Relaxed surfaces of PaAu2In (Fm-3m)

Miller indices refer to the conventional cell with roughly a = 7.0 Å. A slab's termination, or an adsorbate's site, needn't be the most stable one. Unless it was free, the lattice is the bulk crystal's, which may come from another functional.

A (110) slab with H added as an adsorbate (12 Au, 1 H, 6 In and 6 Pa atoms), relaxed in RPBE with the first 16 atoms held:
25
Lattice="8.7012 0 0 2.9004 8.2041 0 0 0 20.5236" pbc="T T F"
Au 1.454 1.028 6.42
In 7.251 2.051 6.389
Au 4.347 3.074 6.42
Au 7.255 5.13 6.42
In 4.351 6.153 6.389
Au 10.148 7.176 6.42
Pa 4.351 0 6.75
Pa 1.45 4.102 6.75
Pa 0 0 9.012
Au 5.893 1.091 9.012
In 2.9 2.051 9.012
Au 8.609 3.011 9.012
Pa 5.801 4.102 9.012
Au 2.993 5.193 9.012
In 8.701 6.153 9.012
Au 5.709 7.113 9.012
Pa 10.034 4.268 11.304
Pa 7.369 8.038 11.304
Au 1.572 1.11 11.521
Au 4.23 2.99 11.521
In 7.251 2.05 11.625
In 4.352 6.152 11.625
Au 7.085 5.009 11.654
Au 10.318 7.296 11.654
H 8.707 6.145 12.416

A (110) slab with H added as an adsorbate (12 Au, 1 H, 6 In and 6 Pa atoms), relaxed in RPBE with the first 16 atoms held:
25
Lattice="8.7012 0 0 2.9004 8.2041 0 0 0 20.5236" pbc="T T F"
Au 1.454 1.028 6.42
In 7.251 2.051 6.389
Au 4.347 3.074 6.42
Au 7.255 5.13 6.42
In 4.351 6.153 6.389
Au 10.148 7.176 6.42
Pa 4.351 0 6.75
Pa 1.45 4.102 6.75
Pa 0 0 9.012
Au 5.893 1.091 9.012
In 2.9 2.051 9.012
Au 8.609 3.011 9.012
Pa 5.801 4.102 9.012
Au 2.993 5.193 9.012
In 8.701 6.153 9.012
Au 5.709 7.113 9.012
Pa 4.38 0.021 11.338
Pa 10.09 4.058 11.285
Au 4.252 3.158 11.533
Au 10.195 7.058 11.533
Au 1.433 1.003 11.631
Au 7.224 5.119 11.631
In 7.249 2.049 11.664
In 4.388 6.18 11.671
H 5.79 1.018 12.692

A (110) slab with CO added as an adsorbate (12 Au, 1 C, 6 In, 1 O and 6 Pa atoms), relaxed in RPBE with the first 16 atoms held:
26
Lattice="8.7012 0 0 2.9004 8.2041 0 0 0 20.5236" pbc="T T F"
Au 1.454 1.028 6.42
In 7.251 2.051 6.389
Au 4.347 3.074 6.42
Au 7.255 5.13 6.42
In 4.351 6.153 6.389
Au 10.148 7.176 6.42
Pa 4.351 0 6.75
Pa 1.45 4.102 6.75
Pa 0 0 9.012
Au 5.893 1.091 9.012
In 2.9 2.051 9.012
Au 8.609 3.011 9.012
Pa 5.801 4.102 9.012
Au 2.993 5.193 9.012
In 8.701 6.153 9.012
Au 5.709 7.113 9.012
Pa 4.049 0.462 11.439
Pa 1.75 3.69 11.483
Au 7.49 5.2 11.482
In 4.412 6.088 11.548
Au 9.978 6.981 11.479
In 7.296 1.949 11.562
Au 0.938 0.542 11.842
Au 5.022 3.419 11.886
C 3.052 2.02 12.681
O 2.375 2.913 13.418

A (110) slab (12 Au, 6 In and 6 Pa atoms), relaxed in RPBE with the first 16 atoms held:
24
Lattice="8.7012 0 0 2.9004 8.2041 0 0 0 20.5236" pbc="T T F"
Au 1.454 1.028 6.42
In 7.251 2.051 6.389
Au 4.347 3.074 6.42
Au 7.255 5.13 6.42
In 4.351 6.153 6.389
Au 10.148 7.176 6.42
Pa 4.351 0 6.75
Pa 1.45 4.102 6.75
Pa 0 0 9.012
Au 5.893 1.091 9.012
In 2.9 2.051 9.012
Au 8.609 3.011 9.012
Pa 5.801 4.102 9.012
Au 2.993 5.193 9.012
In 8.701 6.153 9.012
Au 5.709 7.113 9.012
Pa 4.341 0.014 11.275
Pa 1.459 4.089 11.275
Au 1.444 1.022 11.618
In 7.251 2.051 11.64
Au 4.359 3.083 11.618
Au 7.269 5.141 11.593
In 4.349 6.154 11.639
Au 10.132 7.166 11.593
